Relaxed surfaces of MgZn2As2 (P-3m1)

Miller indices refer to the conventional cell with roughly a = 4.1 Å, c = 6.6 Å. A slab's termination, or an adsorbate's site, needn't be the most stable one. Unless it was free, the lattice is the bulk crystal's, which may come from another functional.

A (10-11) slab (10 As, 5 Mg and 10 Zn atoms), relaxed in r2SCAN+rVV10:
25
Lattice="4.0352 0 0 2.0176 7.521 0 0 0 28.5089" pbc="T T F"
Zn 2.017 1.613 7.543
As 4.035 0.268 7.669
As 2.019 3.957 8.186
Mg 4.036 5.853 8.25
Zn 4.037 2.722 9.054
Zn 4.035 0.087 10.182
As 4.034 6.258 10.892
Mg 2.019 4.272 11.043
As 4.038 2.327 11.488
Zn 2.02 1.001 12.096
Zn 4.033 5.937 13.366
As 2.015 4.599 13.935
Mg 4.035 2.65 14.254
As 2.02 0.701 14.574
Zn 2.019 6.883 15.143
Zn 2.015 4.299 16.412
As 4.032 2.972 17.021
Mg 2.017 1.027 17.466
As 2.019 6.563 17.617
Zn 4.036 5.213 18.327
Zn 4.033 2.577 19.455
As 2.016 1.343 20.323
Mg 2.017 6.968 20.259
As 4.036 5.032 20.84
Zn 2.018 3.686 20.966

A (0001) slab (4 As, 2 Mg and 4 Zn atoms), relaxed in r2SCAN+rVV10:
10
Lattice="4.0352 0 0 -2.0176 3.4946 0 0 0 25.9619" pbc="T T F"
Zn 2.018 1.165 7.468
As 0 2.33 7.899
Mg 0 0 9.655
As 2.018 1.165 11.24
Zn 0 2.33 12.141
Zn 2.018 1.165 13.82
As 0 2.33 14.722
Mg 0 0 16.307
As 2.018 1.165 18.063
Zn 0 2.33 18.494

A (20-21) slab (28 As, 14 Mg and 28 Zn atoms), relaxed in r2SCAN+rVV10:
70
Lattice="8.0705 0 0 2.0176 13.7704 0 0 0 26.1508" pbc="T T F"
Zn 4.133 9.482 7.698
Zn 7.971 9.494 7.701
As 4.025 11.866 7.734
As 8.084 11.879 7.742
Mg 2.024 13.367 7.689
As 6.058 8.075 7.941
As 2.014 8.2 7.991
Zn 2.019 10.742 8.866
Zn 6.051 12.264 8.945
Mg 4.039 6.546 8.955
Mg 8.063 6.539 8.97
Zn 5.986 2.234 9.391
Zn 2.085 2.265 9.359
As 6.049 4.621 9.393
As 2.017 4.653 9.389
As 4.024 0.935 9.743
As 8.08 1.062 9.817
Zn 6.052 8.669 10.357
Zn 2.021 8.467 10.489
Mg 3.837 12.745 10.543
Mg 8.274 12.748 10.538
Zn 8.076 3.842 10.596
Zn 4.025 3.966 10.638
As 6.055 11.038 11.213
As 2.019 10.943 11.367
As 4.062 7.424 11.503
As 8.048 7.423 11.506
Zn 4.023 1.27 12.192
Mg 6.066 5.613 12.158
Zn 4.089 9.866 12.167
Zn 8.019 9.863 12.162
Mg 2.009 5.667 12.294
Zn 8.084 1.264 12.362
As 8.084 3.724 13.043
As 2.034 0.06 13.1
As 6.04 0.058 13.108
As 4.019 3.721 13.05
Zn 6.039 2.517 13.788
Mg 6.062 11.885 13.857
Zn 2.03 2.512 13.959
Zn 3.981 7.686 13.984
Zn 8.122 7.689 13.989
Mg 2.005 11.938 13.993
As 4.008 10.128 14.648
As 8.093 10.128 14.645
As 6.052 6.609 14.784
As 2.015 6.514 14.937
Zn 4.045 13.585 15.513
Mg 4.234 4.806 15.607
Mg 7.867 4.804 15.612
Zn 8.065 13.71 15.555
Zn 6.05 9.084 15.662
Zn 2.019 8.883 15.793
As 6.043 2.719 16.334
As 2.029 2.846 16.408
Zn 3.968 1.517 16.792
Zn 8.137 1.547 16.76
As 2.022 12.931 16.758
As 6.054 12.899 16.762
Zn 2.02 5.288 17.206
Mg 4.031 11.005 17.196
Mg 8.078 11.013 17.18
Zn 6.051 6.81 17.285
As 6.057 9.352 18.159
As 2.013 9.476 18.21
As 4.046 5.685 18.416
As 8.057 5.673 18.409
Zn 8.17 8.057 18.45
Mg 6.047 4.184 18.462
Zn 3.937 8.07 18.452

A (01-11) slab (10 As, 5 Mg and 10 Zn atoms), relaxed in r2SCAN+rVV10:
25
Lattice="4.0352 0 0 -2.0176 7.521 0 0 0 29.3464" pbc="T T F"
As 2.018 5.487 6.938
Zn 0 5.458 8.198
Zn 2.018 3.584 8.512
Mg 2.018 7.418 8.853
As 0 2.501 9.491
As 0 6.625 10.454
Zn 0 4.199 11.358
Mg 2.018 1.644 11.452
Zn 2.018 6.36 11.864
As 2.018 4.043 12.852
As 0 0.796 13.391
Zn 2.018 5.964 14.549
Mg 0 3.248 14.673
Zn 2.018 0.531 14.797
As 0 5.699 15.956
As 2.018 2.452 16.494
Zn 2.018 0.135 17.482
Mg 2.018 4.851 17.895
Zn 0 2.296 17.989
As 2.018 7.391 18.892
As 0 3.994 19.856
Mg 0 6.598 20.493
Zn 2.018 2.911 20.834
Zn 0 1.037 21.148
As 2.018 1.008 22.408
